Relaxed structures: amorphous Mg0.8Tb0.2O1.1 on 4H-SiC

The learned potential PET-MAD made the insulator by melting and quenching. DFT then relaxed each cell, the stacks only partly.

A periodic stack with two interfaces, and hydrogen caps where the channel is cut (C120H24Mg40O67Si120Tb10), relaxed in r2SCAN:
381
Lattice="9.2284 5.328 0 -9.2284 5.328 0 0 0 43.8199" pbc="T T T"
Si -6.175 5.326 0.043
Si 3.078 5.338 -0.001
Si 1.542 7.964 0.037
Si 4.595 7.995 0.029
Si 1.511 2.673 0.064
C -3.091 1.792 0.637
C -0.019 1.761 0.603
C 3.055 1.786 0.641
C -4.633 4.441 0.631
C -1.564 4.434 0.601
C 4.613 4.442 0.609
C 7.673 4.444 0.583
C 1.516 4.456 0.618
C -3.098 7.096 0.587
C -0.034 7.113 0.609
C 1.521 9.755 0.624
C 3.076 7.096 0.66
Si -3.078 1.778 2.516
Si -0.005 1.77 2.506
Si 3.075 1.779 2.525
Si -4.614 4.439 2.516
Si -1.544 4.437 2.498
Si 1.533 4.445 2.513
Si 4.616 4.44 2.504
Si 7.689 4.438 2.493
Si -3.078 7.102 2.496
Si -0.01 7.106 2.506
Si 3.079 7.101 2.527
Si 1.533 9.765 2.512
C -1.538 0.888 3.142
C 1.538 0.888 3.142
C -6.152 3.552 3.142
C -3.076 3.552 3.142
C 0 3.552 3.142
C 3.076 3.552 3.142
C 6.152 3.552 3.142
C -4.614 6.216 3.142
C -1.538 6.216 3.142
C 1.538 6.216 3.142
C 4.614 6.216 3.142
C 0 8.88 3.142
Si -1.538 0.888 5.036
Si 1.538 0.888 5.036
Si -6.152 3.552 5.036
Si -3.076 3.552 5.036
Si 0 3.552 5.036
Si 3.076 3.552 5.036
Si 6.152 3.552 5.036
Si -4.614 6.216 5.036
Si -1.538 6.216 5.036
Si 1.538 6.216 5.036
Si 4.614 6.216 5.036
Si 0 8.88 5.036
C -3.076 1.776 5.666
C 0 1.776 5.666
C 3.076 1.776 5.666
C -7.69 4.44 5.666
C -4.614 4.44 5.666
C -1.538 4.44 5.666
C 1.538 4.44 5.666
C 4.614 4.44 5.666
C 7.69 4.44 5.666
C -3.076 7.104 5.666
C 0 7.104 5.666
C 3.076 7.104 5.666
Si -3.076 1.776 7.554
Si 0 1.776 7.554
Si 3.076 1.776 7.554
Si -7.69 4.44 7.554
Si -4.614 4.44 7.554
Si -1.538 4.44 7.554
Si 1.538 4.44 7.554
Si 4.614 4.44 7.554
Si 7.69 4.44 7.554
Si -3.076 7.104 7.554
Si 0 7.104 7.554
Si 3.076 7.104 7.554
C 0 0 8.178
C -4.614 2.664 8.178
C -1.538 2.664 8.178
C 1.538 2.664 8.178
C 4.614 2.664 8.178
C -6.152 5.328 8.178
C -3.076 5.328 8.178
C 0 5.328 8.178
C 3.076 5.328 8.178
C 6.152 5.328 8.178
C -1.538 7.992 8.178
C 1.538 7.992 8.178
Si 0 0 10.071
Si -4.614 2.664 10.071
Si -1.538 2.664 10.071
Si 1.538 2.664 10.071
Si 4.614 2.664 10.071
Si -6.152 5.328 10.071
Si -3.076 5.328 10.071
Si 0 5.328 10.071
Si 3.076 5.328 10.071
Si 6.152 5.328 10.071
Si -1.538 7.992 10.071
Si 1.538 7.992 10.071
C -3.076 1.776 10.702
C 0 1.776 10.702
C 3.076 1.776 10.702
C -7.69 4.44 10.702
C -4.614 4.44 10.702
C -1.538 4.44 10.702
C 1.538 4.44 10.702
C 4.614 4.44 10.702
C 7.69 4.44 10.702
C -3.076 7.104 10.702
C 0 7.104 10.702
C 3.076 7.104 10.702
H -3.076 1.776 11.772
H 0 1.776 11.772
H 3.076 1.776 11.772
H -7.69 4.44 11.772
H -4.614 4.44 11.772
H -1.538 4.44 11.772
H 1.538 4.44 11.772
H 4.614 4.44 11.772
H 7.69 4.44 11.772
H -3.076 7.104 11.772
H 0 7.104 11.772
H 3.076 7.104 11.772
H -3.076 1.776 15.632
H 0 1.776 15.632
H 3.076 1.776 15.632
H -7.69 4.44 15.632
H -4.614 4.44 15.632
H -1.538 4.44 15.632
H 1.538 4.44 15.632
H 4.614 4.44 15.632
H 7.69 4.44 15.632
H -3.076 7.104 15.632
H 0 7.104 15.632
H 3.076 7.104 15.632
C -3.076 1.776 16.702
C 0 1.776 16.702
C 3.076 1.776 16.702
C -7.69 4.44 16.702
C -4.614 4.44 16.702
C -1.538 4.44 16.702
C 1.538 4.44 16.702
C 4.614 4.44 16.702
C 7.69 4.44 16.702
C -3.076 7.104 16.702
C 0 7.104 16.702
C 3.076 7.104 16.702
Si 0 0 17.333
Si -4.614 2.664 17.333
Si -1.538 2.664 17.333
Si 1.538 2.664 17.333
Si 4.614 2.664 17.333
Si -6.152 5.328 17.333
Si -3.076 5.328 17.333
Si 0 5.328 17.333
Si 3.076 5.328 17.333
Si 6.152 5.328 17.333
Si -1.538 7.992 17.333
Si 1.538 7.992 17.333
C 0 0 19.227
C -4.614 2.664 19.227
C -1.538 2.664 19.227
C 1.538 2.664 19.227
C 4.614 2.664 19.227
C -6.152 5.328 19.227
C -3.076 5.328 19.227
C 0 5.328 19.227
C 3.076 5.328 19.227
C 6.152 5.328 19.227
C -1.538 7.992 19.227
C 1.538 7.992 19.227
Si -3.076 1.776 19.85
Si 0 1.776 19.85
Si 3.076 1.776 19.85
Si -7.69 4.44 19.85
Si -4.614 4.44 19.85
Si -1.538 4.44 19.85
Si 1.538 4.44 19.85
Si 4.614 4.44 19.85
Si 7.69 4.44 19.85
Si -3.076 7.104 19.85
Si 0 7.104 19.85
Si 3.076 7.104 19.85
C -3.076 1.776 21.738
C 0 1.776 21.738
C 3.076 1.776 21.738
C -7.69 4.44 21.738
C -4.614 4.44 21.738
C -1.538 4.44 21.738
C 1.538 4.44 21.738
C 4.614 4.44 21.738
C 7.69 4.44 21.738
C -3.076 7.104 21.738
C 0 7.104 21.738
C 3.076 7.104 21.738
Si -1.538 0.888 22.369
Si 1.538 0.888 22.369
Si -6.152 3.552 22.369
Si -3.076 3.552 22.369
Si 0 3.552 22.369
Si 3.076 3.552 22.369
Si 6.152 3.552 22.369
Si -4.614 6.216 22.369
Si -1.538 6.216 22.369
Si 1.538 6.216 22.369
Si 4.614 6.216 22.369
Si 0 8.88 22.369
C -1.538 0.888 24.262
C 1.538 0.888 24.262
C -6.152 3.552 24.262
C -3.076 3.552 24.262
C 0 3.552 24.262
C 3.076 3.552 24.262
C 6.152 3.552 24.262
C -4.614 6.216 24.262
C -1.538 6.216 24.262
C 1.538 6.216 24.262
C 4.614 6.216 24.262
C 0 8.88 24.262
Si -3.073 1.774 24.882
Si 0.007 1.773 24.891
Si -7.686 4.442 24.901
Si -4.611 4.447 24.888
Si -1.533 4.439 24.895
Si 1.542 4.437 24.889
Si 4.615 4.434 24.893
Si -6.148 7.103 24.9
Si -3.075 7.101 24.903
Si 0.003 7.104 24.892
Si 3.074 7.101 24.884
Si -1.532 9.764 24.906
C -3.062 1.772 26.771
C 0.028 1.766 26.778
C -7.668 4.444 26.801
C -1.507 4.432 26.792
C 1.559 4.433 26.774
C 4.629 4.425 26.785
C -4.593 4.455 26.774
C -6.132 7.103 26.793
C -3.059 7.093 26.805
C 0.019 7.105 26.781
C 3.084 7.096 26.77
C -1.516 9.756 26.82
Si -4.611 2.679 27.335
Si -1.504 2.642 27.377
Si 1.562 2.661 27.413
Si -9.198 5.332 27.438
Si -6.125 5.335 27.432
Si -3.042 5.314 27.425
Si 0.041 5.332 27.399
Si 3.093 5.314 27.395
Si 6.159 5.317 27.385
Si -4.595 7.979 27.44
Si -1.518 7.962 27.429
Si 1.554 7.995 27.402
O -1.494 2.586 29.03
O -4.636 2.721 28.974
O 3.09 5.317 29.044
O 6.122 5.349 29.036
O 0.089 5.356 29.043
O 1.578 2.668 29.058
O -2.986 5.268 29.078
O -9.157 5.365 29.094
O -6.09 5.356 29.087
O -1.501 7.876 29.086
O -4.593 7.971 29.093
O 1.572 8.002 29.053
Mg -3.164 1.84 29.895
Mg -1.339 4.351 30.044
Mg 3.131 7.104 30.042
Mg 3.076 1.842 30.144
Mg -7.597 4.418 30.219
Mg -4.517 4.378 30.168
Mg 1.602 4.497 30.213
Mg 0.129 7.114 30.23
Mg 0.058 1.787 30.26
Mg 4.543 4.483 30.268
Mg -3.046 7.015 30.306
Tb -1.596 9.683 30.495
O 0.113 3.551 31.21
O 4.68 6.323 31.195
O -2.926 3.308 31.296
O -6.03 3.586 31.299
O 5.915 3.434 31.42
O -7.572 6.243 31.448
O -1.303 6.201 31.424
O 1.654 6.265 31.39
O 3.072 3.535 31.454
O -4.272 5.938 31.463
O 0.213 8.944 31.459
O -1.351 0.831 31.732
Mg 6.171 6.864 32.424
Tb -2.4 4.836 32.689
Mg 4.593 3.273 32.833
Tb -5.933 5.405 32.769
Mg 0.263 6.165 32.823
Mg 0.08 10.476 32.809
Tb 1.353 3.019 32.907
Tb 3.094 7.351 32.874
O -0.451 4.579 33.846
O 4.953 6.851 33.916
O -5.786 7.309 33.855
O 0.774 1.244 34.128
O -6.485 3.904 34.245
O 1.411 6.838 34.304
O -3.734 5.153 34.399
O -0.533 9.521 34.6
O 5.302 3.571 34.829
Mg -4.256 6.873 35.093
Mg 1.112 8.598 35.171
O -1.866 2.326 35.33
O 1.994 3.797 35.309
Mg -0.618 0.727 35.385
Mg 2.138 1.684 35.5
Mg -2.127 8.923 35.561
Mg -3.03 3.922 35.688
Tb -0.198 3.783 35.935
Mg 1.914 5.817 35.867
Tb 5.495 6.463 35.902
Mg -5.714 4.282 36.025
Mg 3.779 3.864 36.102
O -5.509 6.198 36.455
O -4.367 3.067 36.823
O 7.228 5.218 36.767
O 3.658 5.712 36.834
O 0.593 1.713 36.976
O 0.409 5.687 37.049
O 1.969 8.901 36.993
O -1.939 4.447 37.142
O -2.569 7.649 37.064
Mg -1.471 6.196 37.792
O 3.601 3.15 37.904
Mg -0.998 1.031 38.028
Mg -4.398 6.92 38.023
Mg 3.228 7.724 38.336
Mg -2.04 9.186 38.325
Mg 1.853 2.569 38.418
Mg -3.057 3.535 38.498
Mg -7.615 4.837 38.522
Mg 4.028 4.853 38.768
Mg 0.857 5.599 38.924
O -0.337 10.148 39.083
O -3.656 5.483 39.18
O -1.76 2.128 39.38
O 5.723 4.191 39.481
O 2.638 6.061 39.477
O -4.401 2.547 39.641
O -0.657 6.821 39.561
O 0.895 3.741 39.666
O -7.081 6.455 39.678
O 2.333 8.869 39.822
Tb -4.88 4.466 40.725
Tb -0.048 1.793 40.757
Tb 0.247 8.717 40.769
Mg 6.114 7.114 41.018
Mg 3.085 7.096 41.112
Mg -1.637 6.095 41.16
Mg 2.993 1.791 41.347
Mg 5.922 3.739 41.312
Mg 1.503 4.536 41.368
O -3.139 5.276 42.125
O -1.647 7.992 42.085
O 0.027 10.588 42.112
O -1.582 2.552 42.154
O 1.514 2.72 42.209
O 4.53 2.672 42.15
O -0.08 5.346 42.161
O -6.158 5.42 42.239
O 3.029 5.383 42.186
O 6.123 5.445 42.163
O 1.601 7.871 42.234
O 4.581 7.984 42.196
Si -1.562 2.656 43.792
Si 4.586 2.664 43.81
Si -3.111 5.308 43.77
Si -0.042 5.337 43.807
Si 6.138 5.371 43.8
Si -1.574 7.997 43.783
Si -0.004 10.634 43.769

A periodic stack with two interfaces, and hydrogen caps where the channel is cut (C120H24Mg40O67Si120Tb10), relaxed in r2SCAN:
381
Lattice="9.2284 5.328 0 -9.2284 5.328 0 0 0 46.0326" pbc="T T T"
Si 0.009 0.026 -0.002
Si -1.573 2.646 0.034
Si 4.631 2.681 0.025
Si -1.516 7.981 0.014
Si 1.529 2.643 0.06
C 3.06 7.096 0.535
C -7.694 4.448 0.612
C -4.616 4.444 0.618
C -1.543 4.43 0.638
C 1.52 4.433 0.607
C 7.699 4.445 0.601
C 4.623 4.457 0.637
C -6.145 7.107 0.634
C -3.063 7.101 0.617
C 0.004 7.088 0.617
C 6.123 7.1 0.624
C -0.011 1.774 0.654
Si -0.001 1.773 2.528
Si -7.693 4.44 2.509
Si -4.612 4.44 2.508
Si -1.538 4.439 2.513
Si 1.533 4.439 2.509
Si 4.617 4.447 2.514
Si 7.692 4.441 2.502
Si -6.15 7.103 2.519
Si -3.073 7.102 2.509
Si 0.001 7.098 2.51
Si 3.074 7.101 2.485
Si 6.143 7.102 2.511
C -1.538 0.888 3.142
C 1.538 0.888 3.142
C -6.152 3.552 3.142
C -3.076 3.552 3.142
C 0 3.552 3.142
C 3.076 3.552 3.142
C 6.152 3.552 3.142
C -4.614 6.216 3.142
C -1.538 6.216 3.142
C 1.538 6.216 3.142
C 4.614 6.216 3.142
C 0 8.88 3.142
Si -1.538 0.888 5.036
Si 1.538 0.888 5.036
Si -6.152 3.552 5.036
Si -3.076 3.552 5.036
Si 0 3.552 5.036
Si 3.076 3.552 5.036
Si 6.152 3.552 5.036
Si -4.614 6.216 5.036
Si -1.538 6.216 5.036
Si 1.538 6.216 5.036
Si 4.614 6.216 5.036
Si 0 8.88 5.036
C -3.076 1.776 5.666
C 0 1.776 5.666
C 3.076 1.776 5.666
C -7.69 4.44 5.666
C -4.614 4.44 5.666
C -1.538 4.44 5.666
C 1.538 4.44 5.666
C 4.614 4.44 5.666
C 7.69 4.44 5.666
C -3.076 7.104 5.666
C 0 7.104 5.666
C 3.076 7.104 5.666
Si -3.076 1.776 7.554
Si 0 1.776 7.554
Si 3.076 1.776 7.554
Si -7.69 4.44 7.554
Si -4.614 4.44 7.554
Si -1.538 4.44 7.554
Si 1.538 4.44 7.554
Si 4.614 4.44 7.554
Si 7.69 4.44 7.554
Si -3.076 7.104 7.554
Si 0 7.104 7.554
Si 3.076 7.104 7.554
C 0 0 8.178
C -4.614 2.664 8.178
C -1.538 2.664 8.178
C 1.538 2.664 8.178
C 4.614 2.664 8.178
C -6.152 5.328 8.178
C -3.076 5.328 8.178
C 0 5.328 8.178
C 3.076 5.328 8.178
C 6.152 5.328 8.178
C -1.538 7.992 8.178
C 1.538 7.992 8.178
Si 0 0 10.071
Si -4.614 2.664 10.071
Si -1.538 2.664 10.071
Si 1.538 2.664 10.071
Si 4.614 2.664 10.071
Si -6.152 5.328 10.071
Si -3.076 5.328 10.071
Si 0 5.328 10.071
Si 3.076 5.328 10.071
Si 6.152 5.328 10.071
Si -1.538 7.992 10.071
Si 1.538 7.992 10.071
C -3.076 1.776 10.702
C 0 1.776 10.702
C 3.076 1.776 10.702
C -7.69 4.44 10.702
C -4.614 4.44 10.702
C -1.538 4.44 10.702
C 1.538 4.44 10.702
C 4.614 4.44 10.702
C 7.69 4.44 10.702
C -3.076 7.104 10.702
C 0 7.104 10.702
C 3.076 7.104 10.702
H -3.076 1.776 11.772
H 0 1.776 11.772
H 3.076 1.776 11.772
H -7.69 4.44 11.772
H -4.614 4.44 11.772
H -1.538 4.44 11.772
H 1.538 4.44 11.772
H 4.614 4.44 11.772
H 7.69 4.44 11.772
H -3.076 7.104 11.772
H 0 7.104 11.772
H 3.076 7.104 11.772
H -3.076 1.776 15.632
H 0 1.776 15.632
H 3.076 1.776 15.632
H -7.69 4.44 15.632
H -4.614 4.44 15.632
H -1.538 4.44 15.632
H 1.538 4.44 15.632
H 4.614 4.44 15.632
H 7.69 4.44 15.632
H -3.076 7.104 15.632
H 0 7.104 15.632
H 3.076 7.104 15.632
C -3.076 1.776 16.702
C 0 1.776 16.702
C 3.076 1.776 16.702
C -7.69 4.44 16.702
C -4.614 4.44 16.702
C -1.538 4.44 16.702
C 1.538 4.44 16.702
C 4.614 4.44 16.702
C 7.69 4.44 16.702
C -3.076 7.104 16.702
C 0 7.104 16.702
C 3.076 7.104 16.702
Si 0 0 17.333
Si -4.614 2.664 17.333
Si -1.538 2.664 17.333
Si 1.538 2.664 17.333
Si 4.614 2.664 17.333
Si -6.152 5.328 17.333
Si -3.076 5.328 17.333
Si 0 5.328 17.333
Si 3.076 5.328 17.333
Si 6.152 5.328 17.333
Si -1.538 7.992 17.333
Si 1.538 7.992 17.333
C 0 0 19.227
C -4.614 2.664 19.227
C -1.538 2.664 19.227
C 1.538 2.664 19.227
C 4.614 2.664 19.227
C -6.152 5.328 19.227
C -3.076 5.328 19.227
C 0 5.328 19.227
C 3.076 5.328 19.227
C 6.152 5.328 19.227
C -1.538 7.992 19.227
C 1.538 7.992 19.227
Si -3.076 1.776 19.85
Si 0 1.776 19.85
Si 3.076 1.776 19.85
Si -7.69 4.44 19.85
Si -4.614 4.44 19.85
Si -1.538 4.44 19.85
Si 1.538 4.44 19.85
Si 4.614 4.44 19.85
Si 7.69 4.44 19.85
Si -3.076 7.104 19.85
Si 0 7.104 19.85
Si 3.076 7.104 19.85
C -3.076 1.776 21.738
C 0 1.776 21.738
C 3.076 1.776 21.738
C -7.69 4.44 21.738
C -4.614 4.44 21.738
C -1.538 4.44 21.738
C 1.538 4.44 21.738
C 4.614 4.44 21.738
C 7.69 4.44 21.738
C -3.076 7.104 21.738
C 0 7.104 21.738
C 3.076 7.104 21.738
Si -1.538 0.888 22.368
Si 1.538 0.888 22.368
Si -6.152 3.552 22.368
Si -3.076 3.552 22.368
Si 0 3.552 22.368
Si 3.076 3.552 22.368
Si 6.152 3.552 22.368
Si -4.614 6.216 22.368
Si -1.538 6.216 22.368
Si 1.538 6.216 22.368
Si 4.614 6.216 22.368
Si 0 8.88 22.368
C -1.538 0.888 24.262
C 1.538 0.888 24.262
C -6.152 3.552 24.262
C -3.076 3.552 24.262
C 0 3.552 24.262
C 3.076 3.552 24.262
C 6.152 3.552 24.262
C -4.614 6.216 24.262
C -1.538 6.216 24.262
C 1.538 6.216 24.262
C 4.614 6.216 24.262
C 0 8.88 24.262
Si 0.001 1.776 24.911
Si 3.074 1.782 24.903
Si -4.617 4.445 24.873
Si -1.536 4.436 24.878
Si 1.548 4.441 24.902
Si 4.615 4.43 24.917
Si 7.694 4.443 24.907
Si -3.077 7.109 24.883
Si -0.005 7.1 24.876
Si 3.079 7.094 24.899
Si 6.152 7.103 24.903
Si 1.536 9.761 24.888
C -4.621 4.464 26.738
C -0.018 7.089 26.75
C 0.001 1.782 26.828
C 3.059 1.785 26.794
C -1.533 4.433 26.763
C 1.563 4.448 26.799
C 4.627 4.404 26.831
C 7.706 4.452 26.827
C -3.071 7.115 26.755
C 3.087 7.079 26.79
C 6.144 7.107 26.812
C 1.534 9.737 26.779
Si -3.077 5.347 27.329
Si -4.639 2.705 27.397
Si -1.551 2.677 27.419
Si -9.189 5.331 27.429
Si -6.168 5.334 27.355
Si 0.014 5.319 27.35
Si 6.146 5.324 27.425
Si 1.531 7.93 27.373
Si -1.545 7.983 27.405
Si 1.543 2.689 27.476
Si 3.11 5.311 27.477
Si -4.611 7.923 27.473
O -4.672 2.835 29.003
O -6.251 5.321 28.987
O -0.007 5.327 29.015
O -3.048 5.396 28.952
O 1.434 7.821 28.998
O -1.566 2.761 29.099
O 1.441 2.787 29.109
O 3.195 5.2 29.135
O 6.125 5.308 29.099
O -9.066 5.366 29.124
O -4.597 7.763 29.108
O -1.495 8.013 29.053
Mg 1.837 9.416 29.939
Mg -1.645 4.643 29.955
Mg -0.096 7.047 30.003
Mg -0.021 1.883 30.083
Mg 4.635 4.097 30.057
Tb -4.659 5.507 30.422
Tb 5.797 7.237 30.45
Tb -1.377 9.738 30.472
Tb 1.576 4.648 30.631
O -3.066 3.98 31.322
O -1.454 1.169 31.369
O -6.05 3.922 31.38
O 0.278 8.433 31.415
O -0.667 5.634 31.54
O 6.019 4.241 31.599
O 0.629 2.947 31.722
O 3.427 3.78 31.777
Mg 1.999 8.023 32.339
O 2.083 6.101 32.402
Mg 2.32 2.249 32.497
O -5.01 6.43 32.548
O 5.094 6.963 32.648
Tb -1.352 3.614 32.736
Mg -4.746 3.535 32.843
Mg 3.832 5.513 33.008
Mg -0.687 7.441 32.968
Tb 5.133 3.028 33.075
Mg 6.938 5.742 33.066
O -0.952 9.545 33.615
Mg 1.324 5.359 34.078
O -2.386 7.125 34.093
O 2.515 8.909 34.057
O 1.66 1.72 34.25
O -3.376 4.041 34.184
O -1.425 1.792 34.264
Mg -4.004 5.82 34.286
O 5.641 4.828 34.386
Tb -8.324 4.982 34.41
O -0.296 4.384 34.593
O 3.01 4.399 34.642
O 0.418 7.02 34.674
Mg -3.061 2.384 35.09
Mg 0.116 2.577 35.103
Mg -2.086 8.963 35.076
Mg -1.127 6.001 35.41
Mg 2.818 2.611 35.635
O -4.814 6.863 35.632
Mg 1.847 7.908 35.693
Tb 4.492 5.121 36.285
O 3.347 6.987 36.48
O 0.704 9.534 36.515
O 0.811 2.165 36.89
O 6.517 3.846 36.904
O -3.085 2.003 36.991
O -1.835 6.286 37.164
O 3.56 3.478 37.397
Tb -3.797 7.324 37.527
Mg 4.439 8.048 37.644
Mg -8.054 5.677 37.792
Mg -0.979 9.202 37.841
Tb -1.161 2.351 38.218
Mg 2.047 2.874 38.41
O 8.659 5.626 38.813
O -5.319 3.834 39.02
Mg -1.48 6.043 39.093
O -6.9 6.384 39.198
O -2.068 3.969 39.383
O 0.559 3.266 39.527
O -0.886 8.177 39.471
O -3.465 6.62 39.635
Mg -3.794 4.618 39.953
Mg -6.438 4.766 40.339
Mg -0.422 9.896 40.517
Mg 1.206 1.816 40.8
Mg -0.717 3.964 40.833
Mg -1.991 7.651 40.962
O -1.07 5.825 41.326
Mg -4.721 6.843 41.383
O -8.019 5.063 41.542
O -4.88 4.882 41.578
O 2.76 2.237 41.987
O -0.38 2.361 42.014
O -1.485 9.613 42.119
O -3.2 7.376 42.345
Mg -1.492 0.917 43.286
Mg -7.485 6.172 43.26
Mg -1.742 6.192 43.28
Mg 0.007 9.032 43.376
Mg 3.083 3.391 43.525
Mg -4.603 4.562 43.478
Mg -2.955 8.884 43.474
Mg -0.108 3.434 43.635
Mg 3.005 7.048 43.874
O -4.702 2.755 44.334
O 3.033 5.216 44.338
O -0.153 5.253 44.338
O 6.259 5.328 44.349
O 1.452 8.041 44.33
O 0.081 0.085 44.353
O 1.509 2.616 44.424
O -3.06 5.271 44.397
O -6.138 5.357 44.39
O -1.423 7.963 44.392
O -1.566 2.535 44.453
O 4.648 2.838 44.45
Si -4.603 2.687 45.996
Si -6.148 5.337 46.024
Si -3.066 5.317 46.025
Si -0.031 5.317 45.983
Si 3.072 5.272 46.019
Si 6.155 5.34 45.987
Si 1.493 8.015 46.006
